Relaxed surfaces of Ba2S3 (I41md)

Miller indices refer to the conventional cell with roughly a = 5.9 Å, c = 16.0 Å. A slab's termination, or an adsorbate's site, needn't be the most stable one. Unless it was free, the lattice is the bulk crystal's, which may come from another functional.

A (100) slab (16 Ba and 24 S atoms), relaxed in r2SCAN:
40
Lattice="6.0141 0 0 0 16.1274 0 0 0 26.9281" pbc="T T F"
Ba 0 2.6 8.793
S 3.007 11.29 8.814
S 0 15.267 8.803
S 1.054 5.576 8.965
S 4.96 5.576 8.965
Ba 3.007 8.076 9.12
Ba 3.007 14.657 9.058
S 3.007 1.886 9.186
Ba 0 12.143 9.372
S 0 9.362 10.766
S 3.007 0.837 11.007
Ba 3.007 3.911 11.696
S 0 3.121 11.823
S 1.953 13.431 11.946
S 4.061 13.431 11.946
Ba 0 16.078 11.9
Ba 0 6.422 11.966
S 3.007 7.212 11.994
Ba 3.007 10.466 12.032
S 0 9.509 12.883
S 3.007 1.445 14.045
Ba 0 2.402 14.896
S 0 15.276 14.934
S 1.054 5.367 14.982
S 4.96 5.367 14.982
Ba 3.007 8.014 15.029
Ba 3.007 14.485 14.963
S 3.007 11.185 15.105
Ba 0 11.975 15.232
S 0 8.9 15.921
S 3.007 1.298 16.163
Ba 3.007 4.079 17.556
S 0 9.949 17.742
Ba 0 0.012 17.808
Ba 0 6.594 17.871
S 1.953 13.639 17.963
S 4.061 13.639 17.963
S 0 3.226 18.114
S 3.007 7.203 18.125
Ba 3.007 10.664 18.135

A (110) slab (12 Ba and 18 S atoms), relaxed in r2SCAN:
30
Lattice="8.5052 0 0 -4.2526 8.0637 0 0 0 27.9214" pbc="T T F"
S 7.694 0.993 7.799
S 4.356 3.304 8.706
Ba 4.233 6.336 8.831
Ba 4.898 0.419 8.988
S 7.706 1.298 9.886
S 1.568 5.608 10.28
S -1.893 7.204 10.519
Ba 2.155 2.513 10.692
Ba 6.318 3.997 10.951
S 3.094 5.382 11.716
S 5 1.412 12.23
S 0.087 3.2 12.916
Ba 0.068 6.445 12.908
Ba -4.077 8.05 12.89
S 3.456 1.354 13.668
S 5.582 5.386 14.253
Ba 6.446 2.413 15.013
Ba 2.302 4.018 15.031
S 2.214 7.231 15.005
S -1.379 5.444 15.691
S 0.967 1.351 16.205
Ba -0.061 8.029 16.97
Ba 4.281 6.545 17.229
S 4.486 3.172 17.402
S -0.558 1.576 17.641
S 1.327 5.329 18.035
Ba -1.481 4.451 18.934
Ba 2.107 2.304 19.09
S -2.023 7.336 19.215
S 1.315 5.024 20.122

A (101) slab (12 Ba and 18 S atoms), relaxed in r2SCAN with the first 15 atoms held:
30
Lattice="6.0141 0 0 -3.007 8.6062 0 0 0 32.2834" pbc="T T F"
Ba 3.007 7.734 12.479
S 0 6.419 13.113
S 1.053 1.959 13.535
S 4.961 1.959 13.535
Ba 3.007 4.38 14.438
S 3.007 7.381 15.557
Ba 0 8.158 15.847
Ba 0 1.855 16.705
S 0 5.054 16.774
S 3.007 2.552 16.965
Ba 3.007 5.632 18.114
S 0 4.318 18.748
S -1.954 8.464 19.17
S 1.954 8.464 19.17
Ba 3.007 2.279 20.073
S -1.04 4.065 8.101
S 1.04 4.065 8.101
Ba 3.007 6.316 8.879
Ba 3.007 1.765 9.686
S 0 0.694 9.757
Ba 0 3.891 11.078
S 0 7.157 11.146
S 3.007 4.598 11.408
Ba 0 6.236 21.149
S 3.007 5.451 21.557
S 0 3.08 22.069
Ba 0 0 22.256
S 3.007 0.398 22.676
Ba 3.007 3.248 23.678
S 0 2.723 24.158

A (211) slab (16 Ba and 24 S atoms), relaxed in r2SCAN with the first 14 atoms held:
40
Lattice="9.1164 0 0 3.1651 12.0594 0 0 0 26.4342" pbc="T T F"
S 2.81 1.387 11.239
S 8.739 3.787 11.347
Ba 5.718 2.822 11.779
S 2.197 7.532 12.078
Ba 7.701 11.299 12.701
S 7.369 0.637 13.228
S 8.044 4.495 13.206
Ba 5.127 7.029 13.365
Ba 1.16 2.072 13.769
S 3.486 4.271 13.801
S 7.959 8.427 13.891
S 4.771 10.827 14
Ba 10.867 9.862 14.432
S 4.181 2.512 14.731
S 0.795 1.944 8.227
Ba 7.904 4.118 8.191
Ba 3.251 0.081 8.491
S 10.073 6.245 8.474
S 5.433 2.208 8.664
S 6.413 9.027 8.729
Ba 3.534 7.834 9.255
S 6.07 0.444 9.628
Ba 2.558 4.029 9.838
S 5.399 5.678 10.405
Ba 9.048 0.201 10.637
S 5.662 9.75 10.571
Ba 8.275 7.225 10.766
S 10.642 9.357 11.25
Ba 9.598 6.171 15.205
Ba 7.211 2.683 15.868
S 4.088 11.508 15.859
S 3.189 7.638 16.011
S 6.633 5.748 16.155
Ba 6.015 8.869 16.357
S 0.97 3.454 16.76
Ba 3.868 4.818 16.857
S 5.093 0.27 17.161
Ba 2.321 1.101 17.961
S 5.257 1.99 18.353
S 7.672 10.767 18.374
